Relaxed crystal structures

Mg5Ga6O14 (Pmma), relaxed in r2SCAN:
{"group": "Pmma", "cell": {"a": 5.813, "b": 3.002, "c": 29.036}, "sites": [["Mg", "4i", -0.0003, 0, 0.143], ["Mg", "4i", -0.0125, 0, 0.4269], ["Mg", "2f", 0.25, 0.5, 0.4998], ["Ga", "2e", 0.25, 0, 0.9645], ["Ga", "2e", 0.25, 0, 0.2502], ["Ga", "2e", 0.25, 0, 0.6781], ["Ga", "2f", 0.25, 0.5, 0.0676], ["Ga", "2f", 0.25, 0.5, 0.3532], ["Ga", "2f", 0.25, 0.5, 0.7816], ["O", "2f", 0.25, 0.5, 0.0007], ["O", "2f", 0.25, 0.5, 0.2862], ["O", "2f", 0.25, 0.5, 0.7143], ["O", "4i", 0.0169, 0, 0.0704], ["O", "4i", 0.9824, 0, 0.2155], ["O", "4i", 0.0221, 0, 0.3556], ["O", "2c", 0, 0, 0.5], ["O", "2f", 0.25, 0.5, 0.1349], ["O", "2f", 0.25, 0.5, 0.8489], ["O", "2f", 0.25, 0.5, 0.4233], ["O", "2f", 0.25, 0.5, 0.5699]]}

Mg5Al6O14 (Pmma), relaxed in r2SCAN:
{"group": "Pmma", "cell": {"a": 5.69, "b": 2.928, "c": 28.346}, "sites": [["Mg", "4i", -0.0002, 0, 0.1419], ["Mg", "4i", 0.9903, 0, 0.4235], ["Mg", "2f", 0.25, 0.5, 0.5007], ["Al", "2e", 0.25, 0, 0.9652], ["Al", "2e", 0.25, 0, 0.2488], ["Al", "2e", 0.25, 0, 0.6809], ["Al", "2f", 0.25, 0.5, 0.0656], ["Al", "2f", 0.25, 0.5, 0.3488], ["Al", "2f", 0.25, 0.5, 0.7816], ["O", "2f", 0.25, 0.5, -0.0005], ["O", "2f", 0.25, 0.5, 0.2828], ["O", "2f", 0.25, 0.5, 0.7152], ["O", "4i", 0.0184, 0, 0.0674], ["O", "4i", 0.981, 0, 0.2165], ["O", "4i", 0.0233, 0, 0.3505], ["O", "2c", 0, 0, 0.5], ["O", "2f", 0.25, 0.5, 0.1319], ["O", "2f", 0.25, 0.5, 0.848], ["O", "2f", 0.25, 0.5, 0.4182], ["O", "2f", 0.25, 0.5, 0.5725]]}

Mg5Al6O14 (P2/m), relaxed in r2SCAN:
{"group": "P2/m", "cell": {"a": 5.692, "b": 2.925, "c": 28.516, "beta": 95.57}, "sites": [["Mg", "1a", 0, 0, 0], ["Mg", "1d", 0.5, 0, 0], ["Mg", "2m", 0.1285, 0, 0.2825], ["Mg", "2m", 0.6459, 0, 0.2807], ["Mg", "2n", 0.4233, 0.5, 0.3611], ["Mg", "2n", 0.9403, 0.5, 0.3593], ["Al", "2n", 0.7873, 0.5, 0.0764], ["Al", "2m", 0.3019, 0, 0.1068], ["Al", "2m", 0.8367, 0, 0.1769], ["Al", "2n", 0.3504, 0.5, 0.2069], ["Al", "2m", 0.7188, 0, 0.435], ["Al", "2n", 0.2322, 0.5, 0.4647], ["O", "2n", 0.7548, 0.5, 0.01], ["O", "2m", 0.0174, 0, 0.0744], ["O", "2m", 0.5552, 0, 0.0745], ["O", "2n", 0.3178, 0.5, 0.1409], ["O", "2n", 0.8201, 0.5, 0.1426], ["O", "2m", 0.1237, 0, 0.2089], ["O", "2m", 0.5787, 0, 0.2081], ["O", "2n", 0.3873, 0.5, 0.2756], ["O", "2n", 0.8842, 0.5, 0.2873], ["O", "2m", 0.6817, 0, 0.3662], ["O", "2m", 0.1849, 0, 0.3546], ["O", "2n", 0.4909, 0.5, 0.4337], ["O", "2n", 0.9449, 0.5, 0.4329], ["O", "2m", 0.752, 0, 0.5012]]}

Ni5Al6O14 (Pmma), relaxed in r2SCAN:
{"group": "Pmma", "cell": {"a": 5.67, "b": 2.932, "c": 28.142}, "sites": [["Ni", "4i", -0.0001, 0, 0.1421], ["Ni", "4i", 0.9922, 0, 0.425], ["Ni", "2f", 0.25, 0.5, 0.4991], ["Al", "2e", 0.25, 0, 0.9644], ["Al", "2e", 0.25, 0, 0.2484], ["Al", "2e", 0.25, 0, 0.6802], ["Al", "2f", 0.25, 0.5, 0.0656], ["Al", "2f", 0.25, 0.5, 0.3495], ["Al", "2f", 0.25, 0.5, 0.7814], ["O", "2f", 0.25, 0.5, 0.9989], ["O", "2f", 0.25, 0.5, 0.2829], ["O", "2f", 0.25, 0.5, 0.7146], ["O", "4i", 0.0206, 0, 0.0676], ["O", "4i", 0.9791, 0, 0.2165], ["O", "4i", 0.0232, 0, 0.3512], ["O", "2c", 0, 0, 0.5], ["O", "2f", 0.25, 0.5, 0.132], ["O", "2f", 0.25, 0.5, 0.8478], ["O", "2f", 0.25, 0.5, 0.4178], ["O", "2f", 0.25, 0.5, 0.5704]]}

Ni5Al6O14 (P2/m), relaxed in r2SCAN:
{"group": "P2/m", "cell": {"a": 5.714, "b": 2.937, "c": 27.718, "beta": 95.66}, "sites": [["Ni", "1h", 0.5, 0.5, 0.5], ["Ni", "1f", 0, 0.5, 0.5], ["Ni", "2m", 0.7115, 0, 0.4235], ["Ni", "2m", 0.2118, 0, 0.4244], ["Ni", "2n", 0.4171, 0.5, 0.3476], ["Ni", "2n", 0.9313, 0.5, 0.3474], ["Al", "2m", 0.232, 0, 0.9621], ["Al", "2n", 0.2952, 0.5, 0.0645], ["Al", "2m", 0.0596, 0, 0.1399], ["Al", "2n", 0.5881, 0.5, 0.1672], ["Al", "2n", 0.1239, 0.5, 0.2419], ["Al", "2m", 0.6362, 0, 0.2706], ["O", "2n", 0.2395, 0.5, 0.9971], ["O", "2m", 0.0576, 0, 0.0707], ["O", "2m", 0.5032, 0, 0.0658], ["O", "2n", 0.2986, 0.5, 0.1341], ["O", "2n", 0.8509, 0.5, 0.1383], ["O", "2m", 0.5998, 0, 0.2024], ["O", "2m", 0.1112, 0, 0.2071], ["O", "2n", 0.4129, 0.5, 0.273], ["O", "2n", 0.8628, 0.5, 0.2724], ["O", "2m", 0.6712, 0, 0.3406], ["O", "2m", 0.1757, 0, 0.3516], ["O", "2n", 0.4654, 0.5, 0.4237], ["O", "2n", 0.958, 0.5, 0.4237], ["O", "2m", 0.2503, 0, 0.5005]]}

Be5Al6O14 (P21), relaxed in r2SCAN:
{"group": "P2_1", "cell": {"a": 5.482, "b": 4.504, "c": 16.713, "beta": 94.8}, "sites": [["Al", "2a", 0.7467, 0.2618, 0.9871], ["Al", "2a", 0.0399, 0.25, 0.1375], ["Al", "2a", 0.5303, 0.25, 0.1375], ["Al", "2a", 0.8214, 0.2906, 0.2799], ["Al", "2a", 0.3248, 0.2668, 0.2943], ["Al", "2a", 0.8561, 0.3664, 0.4651], ["Be", "2a", 0.7736, 0.824, 0.0924], ["Be", "2a", 0.2995, 0.6803, 0.1939], ["Be", "2a", 0.8451, 0.8546, 0.3662], ["Be", "2a", 0.3525, 0.8457, 0.3805], ["Be", "2a", 0.3709, 0.3675, 0.4706], ["O", "2a", -0.0056, -0.0045, 0.0491], ["O", "2a", 0.5307, -0.0044, 0.0491], ["O", "2a", 0.7725, 0.475, 0.0883], ["O", "2a", 0.2762, 0.5113, 0.1029], ["O", "2a", 0.7967, 0.0408, 0.1828], ["O", "2a", 0.2982, 0.0249, 0.1886], ["O", "2a", 0.0784, 0.4773, 0.2339], ["O", "2a", 0.5408, 0.4774, 0.2339], ["O", "2a", 0.0869, 0.0178, 0.336], ["O", "2a", 0.5879, 0.0188, 0.3354], ["O", "2a", 0.8455, 0.5147, 0.3713], ["O", "2a", 0.3498, 0.5033, 0.385], ["O", "2a", 0.8659, 0.9712, 0.4766], ["O", "2a", 0.3788, -0.0071, 0.4759]]}

Mg5Al6O14 (Pmma), relaxed in PBEsol:
{"group": "Pmma", "cell": {"a": 5.702, "b": 2.937, "c": 28.414}, "sites": [["Mg", "4i", 0.9998, 0, 0.142], ["Mg", "4i", 0.9903, 0, 0.4236], ["Mg", "2f", 0.25, 0.5, 0.5007], ["Al", "2e", 0.25, 0, 0.9652], ["Al", "2e", 0.25, 0, 0.2489], ["Al", "2e", 0.25, 0, 0.6808], ["Al", "2f", 0.25, 0.5, 0.0656], ["Al", "2f", 0.25, 0.5, 0.3489], ["Al", "2f", 0.25, 0.5, 0.7815], ["O", "2f", 0.25, 0.5, 0.9996], ["O", "2f", 0.25, 0.5, 0.283], ["O", "2f", 0.25, 0.5, 0.7152], ["O", "4i", 0.0187, 0, 0.0674], ["O", "4i", 0.9807, 0, 0.2165], ["O", "4i", 0.0238, 0, 0.3506], ["O", "2c", 0, 0, 0.5], ["O", "2f", 0.25, 0.5, 0.132], ["O", "2f", 0.25, 0.5, 0.848], ["O", "2f", 0.25, 0.5, 0.4183], ["O", "2f", 0.25, 0.5, 0.5725]]}

Ni5Al6O14 (Cmmm), relaxed in r2SCAN:
{"group": "Cmmm", "cell": {"a": 5.673, "b": 56.246, "c": 2.932}, "sites": [["Ni", "2d", 0, 0, 0.5], ["Ni", "2c", 0.5, 0, 0.5], ["Ni", "8p", 0.2572, 0.0376, 0], ["Ni", "8p", 0.2501, 0.179, 0], ["Al", "4j", 0, 0.0752, 0.5], ["Al", "4j", 0, 0.6407, 0.5], ["Al", "4j", 0, 0.2172, 0.5], ["Al", "4i", 0, 0.59, 0], ["Al", "4i", 0, 0.1258, 0], ["Al", "4i", 0, 0.2678, 0], ["O", "4g", 0.2418, 0, 0], ["O", "8p", 0.2263, 0.0744, 0], ["O", "8p", 0.271, 0.1417, 0], ["O", "8p", 0.2293, 0.2162, 0], ["O", "4j", 0, 0.0409, 0.5], ["O", "4j", 0, 0.5356, 0.5], ["O", "4j", 0, 0.1086, 0.5], ["O", "4j", 0, 0.6072, 0.5], ["O", "4j", 0, 0.6739, 0.5], ["O", "4j", 0, 0.184, 0.5], ["O", "4j", 0, 0.2505, 0.5]]}
